Relaxed crystal structures

Mn11Ta4O21 (P-3c1), relaxed in r2SCAN+U:
{"group": "P-3c1", "cell": {"a": 5.374, "c": 33.973}, "sites": [["Mn", "2b", 0, 0, 0], ["Mn", "4c", 0, 0, 0.088], ["Mn", "4d", "1/3", "2/3", 0.02], ["Mn", "4d", "1/3", "2/3", 0.1348], ["Mn", "4d", "1/3", "2/3", 0.2264], ["Mn", "4d", "1/3", "2/3", 0.3427], ["Ta", "4c", 0, 0, 0.2051], ["Ta", "4d", "1/3", "2/3", 0.429], ["O", "6f", 0.2771, 0, 0.25], ["O", "12g", 0.0314, 0.3335, 0.6809], ["O", "12g", 0.0356, 0.3802, 0.3932], ["O", "12g", 0.0461, 0.351, 0.9634]]}

CuMnO3 (P-1), relaxed in r2SCAN+U:
{"group": "P-1", "cell": {"a": 5.044, "b": 4.806, "c": 5.176, "alpha": 88.39, "beta": 67.82, "gamma": 119.99}, "sites": [["Cu", "2i", 0.2755, 0.6346, 0.5637], ["Mn", "2i", 0.6869, 0.8449, 0.9752], ["O", "2i", 0.8628, 0.7813, 0.2212], ["O", "2i", 0.502, 0.0497, 0.2417], ["O", "2i", 0.2449, 0.4502, 0.2246]]}

HgMnO3 (P-1), relaxed in r2SCAN+U:
{"group": "P-1", "cell": {"a": 5.125, "b": 5.136, "c": 5.844, "alpha": 96.11, "beta": 109.49, "gamma": 119.09}, "sites": [["Hg", "2i", 0.2337, 0.1394, 0.3915], ["Mn", "2i", 0.3262, 0.6669, 0.9911], ["O", "2i", 0.1224, 0.6905, 0.2034], ["O", "2i", 0.2742, 0.93, 0.807], ["O", "2i", 0.488, 0.5184, 0.7893]]}

CuMn3O7 (P-1), relaxed in r2SCAN+U:
{"group": "P-1", "cell": {"a": 7.567, "b": 7.468, "c": 5.397, "alpha": 71.69, "beta": 78.69, "gamma": 119.86}, "sites": [["Cu", "2i", 0.8446, 0.8162, 0.4257], ["Mn", "2i", 0.427, 0.1411, 0.0058], ["Mn", "2i", 0.8577, 0.2779, -0.0006], ["Mn", "2i", 0.7162, 0.57, 0.0154], ["O", "2i", 0.1821, 0.1181, 0.2441], ["O", "2i", 0.7242, 0.9609, 0.2086], ["O", "2i", 0.8737, 0.6596, 0.2275], ["O", "2i", 0.0287, 0.3892, 0.2037], ["O", "2i", 0.4494, 0.5321, 0.2122], ["O", "2i", 0.3118, 0.8229, 0.2086], ["O", "2i", 0.6021, 0.2518, 0.2077]]}

Cu2Mn4Ta4O15 (R-3c), relaxed in r2SCAN+U:
{"group": "R-3c", "cell": {"a": 5.386, "c": 71.378}, "sites": [["Ta", "12c", 0, 0, 0.0294], ["Mn", "12c", 0, 0, 0.0742], ["Mn", "12c", 0, 0, 0.1331], ["Cu", "12c", 0, 0, 0.1793], ["Ta", "12c", 0, 0, 0.2283], ["O", "36f", 0.3205, 0.0342, 0.051], ["O", "36f", 0.311, 0.3437, 0.1482], ["O", "18e", 0.272, 0, 0.25]]}

HgMn3O7 (P-1), relaxed in r2SCAN+U:
{"group": "P-1", "cell": {"a": 7.582, "b": 7.552, "c": 6.157, "alpha": 82.24, "beta": 69.22, "gamma": 119.54}, "sites": [["Hg", "2i", 0.7728, 0.83, 0.4483], ["Mn", "2i", 0.4293, 0.1423, -0.0067], ["Mn", "2i", 0.8604, 0.2821, 0.0011], ["Mn", "2i", 0.7207, 0.5762, -0.008], ["O", "2i", 0.1791, 0.1455, 0.2111], ["O", "2i", 0.702, 0.9861, 0.1925], ["O", "2i", 0.8591, 0.677, 0.183], ["O", "2i", 0.012, 0.4132, 0.1832], ["O", "2i", 0.446, 0.5593, 0.1859], ["O", "2i", 0.2957, 0.846, 0.1804], ["O", "2i", 0.5866, 0.2765, 0.1749]]}

HgMn6O13 (R-3), relaxed in r2SCAN+U:
{"group": "R-3", "cell": {"a": 10.338, "c": 16.263}, "sites": [["Hg", "6c", 0, 0, 0.1397], ["Mn", "18f", 0.3047, 0.0771, -0.0004], ["Mn", "18f", 0.5362, 0.3851, -0.0019], ["O", "18f", 0.2001, 0.1433, 0.9374], ["O", "18f", 0.4898, 0.2062, 0.942], ["O", "18f", 0.1026, 0.3585, 0.9408], ["O", "18f", 0.4128, 0.4386, 0.9413], ["O", "6c", "1/3", "2/3", 0.9391]]}

HgMn6O13 (P-1), relaxed in r2SCAN+U:
{"group": "P-1", "cell": {"a": 10.334, "b": 10.308, "c": 6.104, "alpha": 83.57, "beta": 69.25, "gamma": 119.79}, "sites": [["Hg", "2i", 0.8316, 0.8816, 0.4485], ["Mn", "2i", 0.3071, 0.0765, -0.0031], ["Mn", "2i", 0.9252, 0.2281, -0.0005], ["Mn", "2i", 0.7708, 0.6937, -0.0007], ["Mn", "2i", 0.5436, 0.3873, -0.0129], ["Mn", "2i", 0.6183, 0.1545, -0.0041], ["Mn", "2i", 0.8489, 0.4626, -0.0058], ["O", "2i", 0.138, 0.0983, 0.2101], ["O", "2i", 0.7975, 0.011, 0.1872], ["O", "2i", 0.8796, 0.7599, 0.1866], ["O", "2i", 0.434, 0.1688, 0.1749], ["O", "2i", 0.7396, 0.2441, 0.1716], ["O", "2i", 0.6609, 0.4721, 0.1688], ["O", "2i", 0.0431, 0.3146, 0.1835], ["O", "2i", 0.5854, 0.7042, 0.1833], ["O", "2i", 0.1968, 0.8578, 0.1824], ["O", "2i", 0.3554, 0.3937, 0.1824], ["O", "2i", 0.5069, 0.9353, 0.1773], ["O", "2i", 0.9662, 0.5483, 0.1768], ["O", "2i", 0.2733, 0.6253, 0.1867]]}

CuMn6O13 (P-1), relaxed in r2SCAN+U:
{"group": "P-1", "cell": {"a": 10.322, "b": 10.255, "c": 5.361, "alpha": 73.28, "beta": 77.82, "gamma": 119.91}, "sites": [["Cu", "2i", 0.879, 0.8712, 0.423], ["Mn", "2i", 0.3038, 0.074, 0.013], ["Mn", "2i", 0.9249, 0.2259, -0.0073], ["Mn", "2i", 0.7684, 0.692, 0.0155], ["Mn", "2i", 0.5408, 0.3846, -0.002], ["Mn", "2i", 0.6174, 0.1547, -0.0038], ["Mn", "2i", 0.8482, 0.462, -0.0012], ["O", "2i", 0.137, 0.0784, 0.2473], ["O", "2i", 0.8102, 0.9937, 0.203], ["O", "2i", 0.8875, 0.7489, 0.2288], ["O", "2i", 0.4419, 0.1517, 0.2064], ["O", "2i", 0.7485, 0.2274, 0.1968], ["O", "2i", 0.6668, 0.4551, 0.2063], ["O", "2i", 0.0532, 0.2982, 0.2017], ["O", "2i", 0.5913, 0.6903, 0.2051], ["O", "2i", 0.2032, 0.8391, 0.2162], ["O", "2i", 0.3577, 0.3769, 0.2065], ["O", "2i", 0.5172, 0.9199, 0.1991], ["O", "2i", 0.9742, 0.5323, 0.2055], ["O", "2i", 0.2819, 0.6086, 0.2078]]}

HgMn6O13 (P-1), relaxed in r2SCAN+U:
{"group": "P-1", "cell": {"a": 11.846, "b": 5.769, "c": 7.167, "alpha": 78.39, "beta": 86.83, "gamma": 83}, "sites": [["Hg", "1b", 0, 0, 0.5], ["Hg", "1g", 0, 0.5, 0.5], ["Mn", "2i", 0.1072, 0.0985, -0.0018], ["Mn", "2i", 0.1073, 0.597, 0.005], ["Mn", "2i", 0.3179, 0.2897, 0.0242], ["Mn", "2i", 0.3181, 0.7894, 0.0234], ["Mn", "2i", 0.5087, 0.9176, 0.3206], ["Mn", "2i", 0.5082, 0.4178, 0.3207], ["O", "2i", 0.615, 0.4436, 0.1123], ["O", "2i", 0.6155, 0.9424, 0.1128], ["O", "2i", 0.8167, 0.1424, 0.1255], ["O", "2i", 0.8167, 0.6366, 0.125], ["O", "2i", 0.0302, 0.3318, 0.1333], ["O", "2i", 0.0329, 0.8353, 0.1353], ["O", "2i", 0.2387, 0.028, 0.1472], ["O", "2i", 0.2402, 0.528, 0.1504], ["O", "2i", 0.4296, 0.2141, 0.212], ["O", "2i", 0.4294, 0.7151, 0.2122], ["O", "2i", 0.4187, 0.8816, 0.5534], ["O", "2i", 0.4185, 0.3825, 0.5533], ["O", "2i", 0.1141, 0.2146, 0.5278]]}

HgMn6O13 (P-1), relaxed in r2SCAN+U:
{"group": "P-1", "cell": {"a": 7.601, "b": 12.474, "c": 6.121, "alpha": 76.41, "beta": 61.52, "gamma": 77.32}, "sites": [["Hg", "2i", 0.8123, 0.9697, 0.448], ["Mn", "2i", 0.6223, 0.0775, -0.0109], ["Mn", "2i", 0.2317, 0.1547, -0.0105], ["Mn", "2i", 0.851, 0.2285, -0.0088], ["Mn", "2i", 0.4648, 0.309, -0.007], ["Mn", "2i", 0.0781, 0.3847, -0.0033], ["Mn", "2i", 0.6935, 0.4609, -0.0016], ["O", "2i", 0.1573, 0.0178, 0.2113], ["O", "2i", 0.7376, 0.0984, 0.1771], ["O", "2i", 0.8976, 0.8468, 0.1974], ["O", "2i", 0.3753, 0.1675, 0.1714], ["O", "2i", 0.9891, 0.2426, 0.1745], ["O", "2i", 0.6053, 0.3211, 0.171], ["O", "2i", 0.2204, 0.3968, 0.1751], ["O", "2i", 0.8341, 0.4745, 0.1777], ["O", "2i", 0.4476, 0.5511, 0.181], ["O", "2i", 0.0627, 0.6275, 0.1811], ["O", "2i", 0.6768, 0.7048, 0.184], ["O", "2i", 0.2894, 0.7831, 0.1909], ["O", "2i", 0.5263, 0.9397, 0.1866]]}
